Relaxed structures from a DFT study of an N vacancy near the interface of Si3N4 on the polar faces of GaN

They can include metastable forms and reference structures, such as a clean host or a free molecule. Learned potentials proposed many of the starting structures, and made any amorphous part.

A periodic cell (Ga75H21N145Si50, charge -1), relaxed in HSE06:
291
Lattice="11.4786 0 0 -0.4415 11.4701 0 -0.2932 -0.2245 23.9293" pbc="T T T"
H 7.212 10.318 0.029
N 10.175 1.197 0.482
N -0.021 6.571 0.569
N 9.148 4.373 0.677
N 6.99 1.952 0.828
N 6.122 4.987 0.772
N 2.157 8.825 0.834
N 10.537 9.605 0.793
N 4.334 11.059 0.807
N 1.694 0.4 0.875
N 3.819 2.688 0.878
N 0.734 3.519 0.873
N 3.035 5.75 0.879
N 8.294 7.343 0.931
N 5.255 8.06 0.891
N 7.417 10.39 1.015
Ga 8.741 2.474 1.253
Ga 9.233 10.947 1.323
Ga 0.406 1.638 1.395
Ga 5.682 3.167 1.4
Ga 10.916 4.834 1.425
Ga 4.732 6.247 1.417
Ga 1.752 6.996 1.355
Ga 10.118 7.816 1.361
Ga 0.837 10.153 1.396
Ga 6.543 0.262 1.479
Ga 3.383 0.873 1.466
Ga 2.56 4.059 1.475
Ga 7.835 5.551 1.457
Ga 3.909 9.313 1.493
Ga 6.991 8.603 1.551
N 8.797 2.504 3.272
N 10.956 4.822 3.344
N 1.682 7.082 3.344
N 10.1 7.841 3.317
N 9.221 10.932 3.299
N 6.537 0.197 3.42
N 3.479 0.942 3.413
N 0.359 1.731 3.357
N 5.652 3.266 3.365
N 2.562 3.999 3.415
N 7.871 5.549 3.377
N 4.807 6.317 3.382
N 3.905 9.358 3.409
N 0.816 10.113 3.366
N 6.998 8.611 3.456
Ga 1.687 0.443 3.989
Ga 10.089 1.236 3.989
Ga 7.011 2.007 3.955
Ga 3.902 2.735 4.024
Ga 0.797 3.506 4.002
Ga 9.202 4.268 3.986
Ga 6.098 5.034 4.017
Ga 3.018 5.805 3.978
Ga -0.058 6.593 4.013
Ga 8.345 7.333 4.013
Ga 2.121 8.851 4.019
Ga 10.53 9.642 3.972
Ga 7.459 10.423 4.005
Ga 5.227 8.081 4.052
Ga 4.345 11.151 4.054
N 10.097 1.246 5.944
N 7.009 2.016 5.922
N 9.212 4.296 5.93
N 3.029 5.82 5.94
N 8.344 7.357 5.948
N 10.535 9.66 5.922
N 7.462 10.431 5.949
N 1.694 0.471 5.954
N 3.908 2.762 5.972
N 0.812 3.529 5.951
N 6.118 5.056 5.955
N -0.064 6.593 5.955
N 5.234 8.111 5.98
N 2.138 8.883 5.963
N 4.347 11.172 5.99
Ga 6.564 0.235 6.574
Ga 3.454 0.984 6.609
Ga 0.386 1.75 6.613
Ga 8.768 2.516 6.577
Ga 5.675 3.273 6.591
Ga 2.581 4.042 6.596
Ga 10.978 4.801 6.588
Ga 7.884 5.573 6.571
Ga 4.789 6.321 6.599
Ga 1.716 7.094 6.586
Ga 10.104 7.893 6.586
Ga 7.01 8.641 6.566
Ga 3.905 9.384 6.604
Ga 0.816 10.164 6.604
Ga 9.229 10.934 6.588
N 6.558 0.249 8.521
N 8.772 2.54 8.519
N 5.672 3.296 8.539
N 2.587 4.055 8.549
N 10.99 4.814 8.533
N 7.883 5.604 8.506
N 4.801 6.334 8.54
N 1.724 7.105 8.522
N 10.114 7.935 8.524
N 7.015 8.667 8.499
N 3.915 9.387 8.538
N 9.244 10.957 8.531
N 3.462 1.003 8.556
N 0.405 1.768 8.575
N 0.83 10.177 8.56
Ga 9.204 4.338 9.142
Ga -0.058 6.625 9.113
Ga 8.347 7.396 9.121
Ga 5.264 8.12 9.146
Ga 7.468 10.455 9.124
Ga 4.339 11.18 9.149
Ga 10.102 1.276 9.176
Ga 7.006 2.035 9.157
Ga 3.906 2.787 9.21
Ga 0.844 3.553 9.236
Ga 6.131 5.075 9.184
Ga 3.037 5.831 9.202
Ga 2.147 8.886 9.182
Ga 1.721 0.476 9.251
Ga 10.556 9.71 9.253
N -0.079 6.657 11.019
N 8.363 7.44 11.031
N 7.477 10.503 11.048
N 10.094 1.323 11.107
N 7.007 2.054 11.105
N 9.188 4.393 11.066
N 6.141 5.077 11.141
N 3.045 5.847 11.141
N 5.313 8.112 11.083
N 2.166 8.861 11.117
N 4.319 11.146 11.079
N 1.739 0.47 11.21
N 3.91 2.804 11.158
N 0.844 3.582 11.227
N 10.566 9.781 11.257
Ga 6.524 0.244 11.625
Ga 8.783 2.613 11.719
Ga 5.678 3.294 11.743
Ga 10.955 4.902 11.661
Ga 7.883 5.709 11.743
Ga 1.66 7.07 11.718
Ga 10.115 7.946 11.742
Ga 7.065 8.711 11.672
Ga 3.961 9.336 11.691
Ga 3.51 0.997 11.839
Ga 0.387 1.757 11.824
Ga 4.821 6.36 11.79
Ga 9.177 11.068 11.816
Ga 2.62 4.099 11.929
Ga 0.932 10.143 11.931
H 3.767 1.071 13.401
H 0.282 1.527 13.366
N 6.442 0.131 13.487
N 7.439 8.914 13.525
N 8.878 2.97 13.588
N 10.753 5.182 13.589
N 1.355 7.066 13.625
N 10.091 7.848 13.629
N 3.966 8.787 13.601
N 8.081 5.946 13.658
N 4.909 6.192 13.685
N 9.155 0.029 13.846
N 5.658 3.217 13.828
N 2.953 4.231 13.816
N 1.489 9.801 13.805
H 6.613 3.544 14.018
H -0.081 4.495 14.013
Si 9.086 4.639 14.103
H 4.064 9.681 14.105
Si 8.475 7.637 14.175
Si 2.304 8.318 14.236
Si 7.206 10.521 14.153
Si -0.221 6.798 14.27
Si 4.535 4.66 14.365
H 9.476 11.038 14.385
Si 5.891 1.443 14.503
H 0.501 2.623 14.471
Si 8.895 1.649 14.724
Si 4.796 7.576 14.699
N 0.565 3.384 15.148
Si 1.012 10.524 15.222
Si 2.168 3.925 15.313
N 7.348 1.593 15.503
N 1.734 0.707 15.573
N 3.197 7.645 15.669
N 10.808 10.616 15.695
N 4.989 0.759 15.828
N 9.211 4.314 15.752
N 10.205 1.757 15.901
N 5.775 7.87 15.936
N 8.527 7.976 15.873
N 6.972 10.393 15.851
N 3.334 2.826 15.976
N -0.398 6.748 16.03
Si 10.619 3.41 16.147
N 4.594 5.009 16.098
Si 0.053 0.736 16.315
Si 3.27 1.174 16.276
H 9.1 5.081 16.402
N 1.907 5.283 16.397
Si 7.054 8.742 16.419
Si 6.661 0.324 16.503
Si 3.361 6.167 16.647
Si 3.196 9.338 16.702
N 1.418 9.592 16.669
Si 9.812 7.588 16.908
Si 4.384 3.569 17.094
H 6.483 2.627 17.24
Si 0.456 5.706 17.195
Si -0.132 10.041 17.262
N 11.032 4.164 17.606
N 5.641 2.603 17.816
H 6.718 6.118 17.794
N 0.082 0.216 18.022
N 2.868 1.222 17.965
N 10.407 8.864 17.965
N 9.329 6.411 18.075
N 7.224 8.975 18.114
N 7.131 0.394 18.198
H 2.448 0.385 18.34
N 3.724 6.576 18.29
N 3.334 3.95 18.386
H 8.767 1.919 18.713
N 0.543 6.645 18.672
Si 3.576 8.244 18.734
Si 7.828 6.005 18.758
Si 7.546 10.496 18.879
Si 2.64 2.551 19.023
Si 9.959 3.821 18.992
Si 5.963 1.365 19.12
N 9.691 2.121 19.085
N 8.227 4.399 19.276
Si 10.535 0.649 19.407
Si 3.769 5.243 19.406
Si 10.482 6.428 19.374
N 9.144 10.673 19.503
Si 6.541 8.317 19.56
Si 10.191 9.237 19.644
N 2.193 8.52 19.776
N 4.87 8.512 19.812
N 5.043 0.041 19.891
N 1.167 2.812 19.955
N 10.771 4.861 20.084
Si 1.501 7.001 20.13
N 5.29 4.702 20.166
N 7.365 6.941 20.188
N 3.676 2.247 20.336
N 9.854 7.715 20.315
N 6.802 9.903 20.316
Si 7.004 4.017 20.4
N 2.317 5.485 20.362
N 6.41 2.392 20.455
N 2.158 0.187 20.55
Si 0.916 4.422 20.626
N 0.022 9.756 20.699
Si 1.769 9.92 20.721
Si 4.965 9.997 20.74
Si 3.779 0.626 20.873
Si 4.894 3.182 20.906
Si 1.154 1.471 21.114
N 11.028 0.84 21.205
H -0.345 10.597 21.161
Si 8.621 7.354 21.441
H 0.144 8.118 21.59
N 0.608 7.211 21.67
N 3.287 10.002 21.681
Si 7.36 10.103 21.934
N 7.294 4.303 22.142
N 8.422 0.263 22.193
N 0.614 4.707 22.34
N 9.444 5.977 22.369
N 8.208 8.708 22.351
N 5.639 10.223 22.396
H 7.608 0.8 22.5
N 4.12 0.931 22.537
Si 9.835 1.204 22.523
N 4.527 3.584 22.521
H 5.416 6.103 22.542
N 1.659 2.24 22.584
N 10.058 2.954 22.551
Si -0.283 6.126 22.689
Si 8.902 4.342 22.821
Si 5.752 4.724 22.952
Si 4.148 10.839 22.997
Si 3.405 2.371 23.085
Si 0.32 3.251 23.087
H 1.914 8.597 23.745
H 10.173 9.36 23.704
H 4.998 7.877 23.803
H 7.969 7.276 23.85

A periodic cell (Ga150H42N291Si100, charge +1), relaxed in HSE06:
583
Lattice="11.0371 11.4701 0 -11.9201 11.4701 0 -0.2932 -0.2245 23.9293" pbc="T T T"
H -4.249 10.306 0.023
H 7.211 10.306 0.041
N -1.752 12.684 0.428
N 9.739 12.682 0.497
N -0.424 18.082 0.515
N 0.003 6.584 0.6
N -2.308 4.386 0.704
N -2.75 15.859 0.656
N 2.164 8.839 0.838
N -0.938 9.616 0.792
N -7.157 11.051 0.802
N 4.325 11.104 0.797
N 1.251 11.893 0.844
N -4.93 13.423 0.824
N 6.562 13.429 0.822
N 3.395 14.197 0.83
N 0.315 15.025 0.808
N -5.787 16.449 0.763
N 5.69 16.454 0.769
N 1.726 20.313 0.844
N -1.376 21.091 0.8
N 0.754 3.528 0.897
N 3.049 5.752 0.887
N -3.175 7.35 0.938
N -6.213 8.065 0.908
N 5.263 8.073 0.891
N -10.223 11.879 0.884
N -8.083 14.149 0.885
N 2.61 17.242 0.874
N -3.615 18.816 0.928
N -4.057 10.393 1.009
N 7.42 10.393 1.024
Ga -3.182 13.955 1.241
Ga -2.244 10.96 1.313
Ga 9.238 10.953 1.338
Ga -0.037 13.141 1.346
Ga 8.307 13.955 1.276
Ga -1.786 19.296 1.348
Ga 0.415 1.645 1.416
Ga 4.747 6.252 1.416
Ga 1.775 7.008 1.378
Ga -1.353 7.829 1.377
Ga 0.841 10.174 1.388
Ga 2.933 12.384 1.446
Ga -6.228 14.633 1.419
Ga 5.254 14.642 1.404
Ga -0.98 16.329 1.392
Ga 4.304 17.724 1.424
Ga 1.328 18.487 1.355
Ga 0.402 21.632 1.41
Ga 2.582 4.06 1.49
Ga -0.541 4.842 1.455
Ga -3.635 5.558 1.469
Ga -7.562 9.312 1.517
Ga 3.916 9.338 1.481
Ga -5.382 11.73 1.467
Ga 6.106 11.742 1.481
Ga -8.533 12.334 1.487
Ga 2.13 15.553 1.459
Ga -4.072 17.02 1.453
Ga -4.481 8.609 1.565
Ga 7 8.603 1.561
N -1.375 7.841 3.33
N -2.259 10.934 3.295
N 9.223 10.927 3.312
N -0.089 13.209 3.324
N -3.122 13.971 3.265
N 8.359 13.968 3.285
N -0.958 16.296 3.318
N 1.244 18.553 3.346
N -1.814 19.307 3.31
N 0.363 1.725 3.376
N 2.572 3.991 3.428
N -0.514 4.819 3.367
N -3.605 5.545 3.387
N 4.815 6.31 3.384
N 1.69 7.08 3.359
N -7.57 9.354 3.431
N 3.909 9.361 3.401
N 0.813 10.119 3.359
N -5.384 11.66 3.416
N 6.097 11.663 3.42
N -8.439 12.403 3.431
N 3.032 12.42 3.395
N -6.264 14.727 3.378
N 5.212 14.73 3.364
N 2.121 15.469 3.401
N -4.044 17.012 3.374
N 4.369 17.783 3.39
N 0.376 21.582 3.38
N -4.477 8.61 3.469
N 7.003 8.604 3.464
Ga 0.806 3.499 4.016
Ga -2.273 4.262 3.994
Ga 3.026 5.798 3.984
Ga -0.054 6.593 4.024
Ga -3.132 7.331 4.024
Ga 5.228 8.078 4.048
Ga 2.121 8.857 4.013
Ga -0.95 9.646 3.976
Ga -4.02 10.423 4.014
Ga 7.46 10.418 4.009
Ga 4.34 11.156 4.044
Ga -10.23 11.905 4.01
Ga 1.238 11.921 3.973
Ga -1.829 12.704 3.986
Ga 9.651 12.698 4.004
Ga -4.904 13.463 3.962
Ga 6.571 13.469 3.959
Ga -8.013 14.194 4.04
Ga 3.456 14.206 4.017
Ga 0.354 14.976 3.988
Ga -2.709 15.732 3.978
Ga -5.815 16.495 4.02
Ga 5.658 16.498 4.02
Ga 2.576 17.273 3.977
Ga -0.496 18.061 4.01
Ga -3.567 18.795 4.012
Ga 1.68 20.318 4.031
Ga -1.387 21.104 3.982
Ga -6.248 8.077 4.067
Ga -7.128 11.146 4.075
N -2.267 4.275 5.939
N 3.026 5.802 5.948
N -0.954 9.65 5.933
N 1.242 11.931 5.947
N -4.91 13.459 5.938
N 6.566 13.463 5.926
N 0.362 14.983 5.945
N -2.705 15.746 5.933
N 2.578 17.276 5.943
N -1.385 21.111 5.939
N -1.381 1.224 5.961
N 0.814 3.508 5.966
N -5.365 5.036 5.96
N -0.069 6.579 5.968
N -3.14 7.344 5.962
N -6.25 8.096 5.999
N 5.23 8.094 5.981
N -9.344 8.87 5.978
N 2.128 8.873 5.962
N -4.023 10.415 5.965
N 7.461 10.412 5.957
N -7.13 11.157 6.015
N 4.34 11.16 5.985
N -10.224 11.923 5.978
N -1.829 12.696 5.953
N -8.011 14.21 5.989
N 3.456 14.217 5.966
N -5.8 16.502 5.963
N -0.507 18.049 5.959
N -3.572 18.81 5.954
Ga 0.387 1.73 6.628
Ga -2.714 2.493 6.579
Ga 2.583 4.02 6.601
Ga -0.501 4.782 6.59
Ga -3.596 5.553 6.564
Ga 4.788 6.298 6.59
Ga 1.712 7.08 6.582
Ga -1.38 7.88 6.591
Ga -4.475 8.627 6.582
Ga 7.009 8.621 6.56
Ga -7.582 9.37 6.621
Ga 3.896 9.37 6.588
Ga -10.663 10.147 6.625
Ga 0.806 10.155 6.601
Ga -2.264 10.916 6.61
Ga 9.227 10.911 6.599
Ga -5.356 11.681 6.608
Ga 6.119 11.681 6.57
Ga -8.466 12.434 6.635
Ga 3.001 12.44 6.597
Ga -0.065 13.205 6.613
Ga -3.156 13.966 6.587
Ga -6.242 14.716 6.599
Ga 5.227 14.719 6.577
Ga 2.13 15.497 6.588
Ga -0.943 16.26 6.591
Ga -4.034 17.023 6.566
Ga 4.339 17.771 6.596
Ga 1.269 18.553 6.594
Ga -1.814 19.344 6.599
N -2.716 2.5 8.526
N -0.492 4.781 8.538
N -3.598 5.567 8.5
N -6.695 6.297 8.542
N 4.796 6.295 8.537
N 1.713 7.081 8.524
N -1.378 7.91 8.537
N -4.482 8.635 8.526
N 7.006 8.632 8.504
N 3.896 9.358 8.527
N 6.11 11.673 8.528
N -3.159 13.981 8.544
N 5.219 14.718 8.525
N 2.128 15.498 8.548
N -0.932 16.27 8.546
N -4.04 17.047 8.509
N 1.273 18.564 8.537
N 0.399 1.735 8.598
N 2.585 4.021 8.558
N -7.583 9.365 8.561
N -10.652 10.153 8.592
N 0.811 10.156 8.573
N -2.268 10.92 8.573
N 9.235 10.919 8.554
N -5.369 11.676 8.572
N -8.465 12.444 8.59
N 3.002 12.444 8.552
N -0.055 13.208 8.59
N -6.248 14.72 8.555
N -1.809 19.379 8.551
Ga -2.278 4.297 9.128
Ga -5.353 5.027 9.143
Ga -0.071 6.594 9.102
Ga -3.149 7.356 9.117
Ga -6.244 8.087 9.141
Ga 5.244 8.088 9.107
Ga 7.46 10.413 9.13
Ga 4.322 11.15 9.123
Ga 6.552 13.462 9.147
Ga -2.716 15.784 9.136
Ga -0.494 18.079 9.143
Ga -3.579 18.835 9.117
Ga -1.383 1.24 9.181
Ga 0.842 3.521 9.239
Ga 3.026 5.8 9.181
Ga -9.34 8.864 9.224
Ga 2.13 8.861 9.17
Ga -4.038 10.405 9.195
Ga -7.154 11.148 9.19
Ga -1.835 12.71 9.193
Ga -4.924 13.461 9.196
Ga -8.017 14.228 9.227
Ga 3.451 14.23 9.188
Ga 0.387 14.995 9.236
Ga -5.79 16.499 9.168
Ga 2.57 17.278 9.193
Ga -0.94 9.68 9.263
Ga -10.206 11.918 9.284
Ga 1.265 11.922 9.255
Ga -1.362 21.155 9.273
N -0.097 6.618 11.014
N -3.14 7.373 11.033
N 5.273 8.068 11.05
N -3.573 18.878 11.049
N -1.399 1.266 11.119
N -2.292 4.325 11.056
N -5.341 4.996 11.089
N 3.029 5.813 11.128
N -6.23 8.052 11.077
N 2.144 8.829 11.122
N 7.466 10.424 11.088
N -7.192 11.103 11.13
N 4.294 11.104 11.059
N -1.856 12.734 11.139
N 6.546 13.449 11.104
N 3.447 14.236 11.144
N -2.73 15.843 11.066
N -5.778 16.484 11.131
N 2.56 17.284 11.14
N -0.505 18.121 11.066
N 0.847 3.546 11.238
N -9.327 8.84 11.182
N -4.052 10.405 11.17
N 1.288 11.907 11.245
N -4.921 13.456 11.167
N -8.013 14.244 11.186
N 0.378 15.013 11.238
N -0.935 9.741 11.299
N -10.195 11.91 11.261
N -1.346 21.223 11.3
Ga -0.53 4.855 11.641
Ga 7.011 8.641 11.624
Ga 6.06 11.648 11.612
Ga -2.718 2.55 11.694
Ga -3.612 5.618 11.713
Ga -6.682 6.257 11.697
Ga 4.807 6.297 11.716
Ga 1.643 7.031 11.695
Ga -1.396 7.889 11.719
Ga -4.478 8.587 11.704
Ga -7.542 9.287 11.748
Ga 3.934 9.299 11.664
Ga -5.441 11.65 11.729
Ga -3.143 14.062 11.71
Ga 5.223 14.702 11.732
Ga -0.964 16.358 11.662
Ga -4.051 17.131 11.726
Ga -1.818 19.394 11.74
Ga 0.367 1.73 11.843
Ga 9.168 11.02 11.825
Ga 3.072 12.439 11.804
Ga -0.082 13.192 11.837
Ga -6.248 14.71 11.784
Ga 1.234 18.534 11.82
Ga 2.622 4.074 11.938
Ga 0.918 10.104 11.929
Ga -2.351 11.015 11.85
Ga -8.427 12.446 11.877
Ga 2.16 15.533 11.904
Ga -10.533 10.121 12.008
H 0.215 1.551 13.388
H 3.48 12.547 13.391
H -0.209 12.977 13.383
N 5.845 11.438 13.466
H -8.215 12.613 13.455
N -2.64 2.86 13.571
N -0.724 5.126 13.577
N -3.412 5.732 13.636
N -6.463 6.083 13.592
N 5.048 6.218 13.618
N 1.337 7.055 13.601
N -1.492 7.767 13.613
N -4.489 8.249 13.587
N 4.022 8.735 13.624
N 7.027 8.658 13.63
N -5.79 11.565 13.57
N -2.99 14.491 13.561
N -1.159 16.727 13.593
N -1.911 19.367 13.647
N -7.408 8.671 13.739
N -3.862 17.385 13.657
N 0.951 18.621 13.745
N 2.987 4.335 13.821
N 5.156 14.576 13.79
N 2.511 15.741 13.779
N 1.544 9.766 13.863
N 8.584 11.35 13.866
N -2.878 11.51 13.933
N -6.317 14.672 13.917
H -0.045 4.474 13.993
N -9.88 9.836 13.961
H 6.12 14.838 14.024
H -0.505 16.052 14.019
Si -2.375 4.494 14.079
Si -3.084 7.377 14.146
H -7.196 9.6 14.129
H 4.103 9.664 14.056
H -5.34 14.913 14.112
Si -2.805 16.131 14.094
Si -0.248 6.767 14.239
Si -5.977 7.589 14.185
Si 2.347 8.252 14.229
Si 7.037 10.456 14.211
Si -3.494 19.014 14.209
Si 5.423 7.734 14.32
Si 4.12 16.09 14.33
Si -0.668 18.351 14.277
H 9.353 10.921 14.427
Si 5.235 12.754 14.439
H 0.002 14.146 14.419
Si -7.332 16.201 14.362
H 0.536 2.662 14.493
H -2.144 11.011 14.474
Si 1.951 19.82 14.479
Si -4.497 11.232 14.63
Si -6.258 12.878 14.631
Si 8.331 13.047 14.714
Si -3.05 13.232 14.716
N 0.108 14.884 15.117
N 0.589 3.411 15.185
Si 0.923 10.561 15.169
Si 1.727 15.392 15.246
Si 2.2 3.989 15.312
Si -10.524 10.627 15.265
N -4.614 12.889 15.32
N 6.747 12.968 15.422
N 1.174 12.211 15.5
N -10.338 12.307 15.527
N -0.74 10.624 15.675
N -2.726 15.802 15.745
N -1.194 22.136 15.67
N -2.279 4.302 15.751
N 2.868 7.77 15.842
N -2.99 7.861 15.848
N 4.361 11.992 15.817
N 2.898 14.215 15.826
N -1.376 1.802 15.854
N -5.767 7.651 15.894
N 5.616 7.831 15.946
N -4.878 10.193 15.906
N 6.826 10.345 15.901
N -7.223 12.011 15.919
N -1.76 13.292 15.896
N -8.557 14.324 15.947
N -3.489 19.418 15.892
N -0.367 6.762 16.008
N -0.866 18.275 16.02
N 4.646 5.035 16.097
Si -1.299 14.934 16.145
N 4.265 16.289 16.067
Si -0.867 3.435 16.151
N -8.662 8.038 16.164
Si 2.696 12.624 16.231
Si -0.063 0.819 16.268
H -2.38 5.129 16.322
Si -0.468 12.255 16.271
Si -8.845 12.722 16.307
N 1.991 5.335 16.404
Si -4.424 8.602 16.415
H -2.877 16.555 16.405
N 1.494 16.732 16.386
Si 6.932 8.69 16.478
Si 3.475 6.243 16.616
Si 6.111 11.817 16.556
N 1.414 9.883 16.762
Si -1.641 7.58 16.88
Si -7.087 7.934 16.882
N -10.162 10.032 16.899
Si -6.195 10.885 16.9
Si 4.062 14.803 16.942
Si -2.154 19.082 16.911
Si 2.726 8.932 17.014
H -5.607 13.696 17.102
Si -7.51 15.042 17.093
Si 0.031 17.23 17.138
Si 0.518 5.725 17.188
Si 2.997 16.869 17.182
Si -0.24 10.16 17.279
Si -0.778 21.678 17.292
N -7.218 9.588 17.495
H 6.178 14.23 17.475
N -0.41 4.182 17.605
Si -8.948 9.161 17.597
N -0.87 15.694 17.587
N 5.265 13.823 17.674
H -4.679 6.093 17.803
N -6.33 13.958 17.775
H -5.182 17.574 17.849
N -1.072 8.891 17.93
N 2.338 12.785 17.908
N -1.585 20.392 17.944
N -0.096 0.336 17.997
N -0.466 11.752 17.988
N -9.28 12.758 17.961
N -2.076 6.429 18.066
N -4.373 8.788 18.13
N -2.583 17.915 18.093
N 3.629 18.17 18.078
N 7.161 8.946 18.156
N -5.078 11.613 18.156
N 6.703 11.84 18.221
N 3.048 15.471 18.174
N 3.807 6.605 18.309
H -9.904 12.022 18.255
N 3.357 3.972 18.381
H 2.003 11.975 18.409
H -3.15 13.545 18.586
N 0.125 18.2 18.584
Si -3.556 5.995 18.75
N 0.607 6.701 18.655
Si -4.067 17.49 18.81
Si 3.633 8.181 18.943
Si -4.087 10.378 18.862
Si 7.527 10.483 18.895
H 8.265 13.513 18.887
Si 2.25 14.186 18.916
Si -1.466 3.86 19.012
Si -9.289 14.064 19.039
Si -1.892 15.351 19.013
Si -6.046 12.729 19.133
N -2.254 13.653 19.053
N -1.807 2.187 19.159
Si 5.555 12.832 19.156
N -3.181 4.406 19.265
N -9.357 8.812 19.326
N -3.623 15.901 19.321
Si 3.82 5.236 19.417
Si -0.933 6.47 19.367
N -2.448 10.659 19.447
Si -1.502 12.142 19.383
Si -1.394 17.964 19.365
Si -1.015 0.7 19.454
N 9.11 10.696 19.528
Si 6.567 8.318 19.65
Si -1.311 9.27 19.635
Si -1.764 20.751 19.645
Si -4.95 8.129 19.691
N 2.207 8.547 19.83
Si 3.827 17.765 19.799
N 4.899 8.507 19.946
N -6.945 11.358 19.946
N 4.613 11.533 19.896
N 0.834 14.468 19.902
Si 1.139 18.706 19.918
N 1.207 2.862 20.011
N -0.641 4.916 20.084
N -6.581 16.137 20.146
N -1.028 16.421 20.053
N -3.964 6.847 20.219
Si 1.516 7.017 20.175
N -6.561 7.932 20.238
N -8.141 13.669 20.231
N 3.317 13.811 20.18
N 4.971 16.408 20.164
N 2.114 17.315 20.234
N -4.534 18.417 20.242
N -1.56 7.747 20.317
N -4.801 9.753 20.303
N 6.799 9.925 20.348
N -2.064 19.229 20.305
Si -4.393 4.118 20.436
N 2.366 5.52 20.374
N -5.472 13.803 20.414
N 5.943 14.02 20.358
Si -4.857 15.429 20.397
N -9.784 11.712 20.549
N 1.746 11.746 20.503
N 0.026 9.845 20.631
Si -9.74 9.996 20.593
Si 0.656 16.096 20.572
N -0.437 21.29 20.631
Si 0.958 4.46 20.67
Si 1.778 10.007 20.737
Si -6.668 9.72 20.792
Si 4.967 10.044 20.802
Si 3.362 12.229 20.821
Si 4.426 14.881 20.761
Si -8.152 12.087 20.853
Si -6.974 14.615 20.885
Si 0.719 13.052 21.019
Si 1.139 1.499 21.144
H -0.335 10.703 21.07
N -0.9 12.388 21.105
N -0.464 0.866 21.221
H -0.802 22.096 21.154
Si -2.778 7.348 21.464
N 0.232 18.796 21.525
Si -3.264 18.852 21.465
H -0.298 19.667 21.487
H 0.164 8.141 21.616
N 0.638 7.243 21.704
N -8.304 9.851 21.672
N 3.272 10.039 21.709
Si -4.191 10.067 21.911
Si 7.371 10.15 21.962
N -3.522 11.718 22.124
N -4.589 15.746 22.132
N -4.129 4.316 22.174
N 7.976 11.786 22.21
N -3.262 8.716 22.316
H -4.341 12.292 22.348
N 0.306 16.275 22.283
N -2.412 17.478 22.334
N 0.661 4.735 22.372
N -1.976 5.993 22.392
N 8.226 8.748 22.352
N -5.919 10.114 22.396
N 5.639 10.286 22.422
N 4.063 15.165 22.416
H 5.422 6.055 22.513
N -7.845 12.34 22.521
N 3.705 12.482 22.482
Si -2.1 12.703 22.485
N 1.243 13.769 22.506
N -1.813 14.476 22.497
N -7.361 14.994 22.497
Si -1.637 1.236 22.563
N 1.677 2.25 22.602
N -1.379 2.984 22.574
H -5.964 6.153 22.577
H 7.179 12.293 22.606
Si -0.635 17.679 22.617
Si -0.241 6.146 22.736
Si -2.976 15.841 22.805
Si -2.532 4.361 22.86
Si -6.146 16.157 22.946
Si -7.394 10.77 22.986
Si 4.133 10.915 22.995
Si 2.991 13.919 23.035
Si -0.071 14.8 23.015
Si 5.343 16.219 22.952
Si 0.352 3.274 23.117
Si -8.499 13.805 23.102
H 1.92 8.599 23.749
H -1.308 9.366 23.703
H -1.735 20.857 23.711
H -6.471 7.895 23.82
H 5.009 7.885 23.803
H -3.952 18.749 23.85
H 1.493 20.101 23.755
H -3.509 7.277 23.858
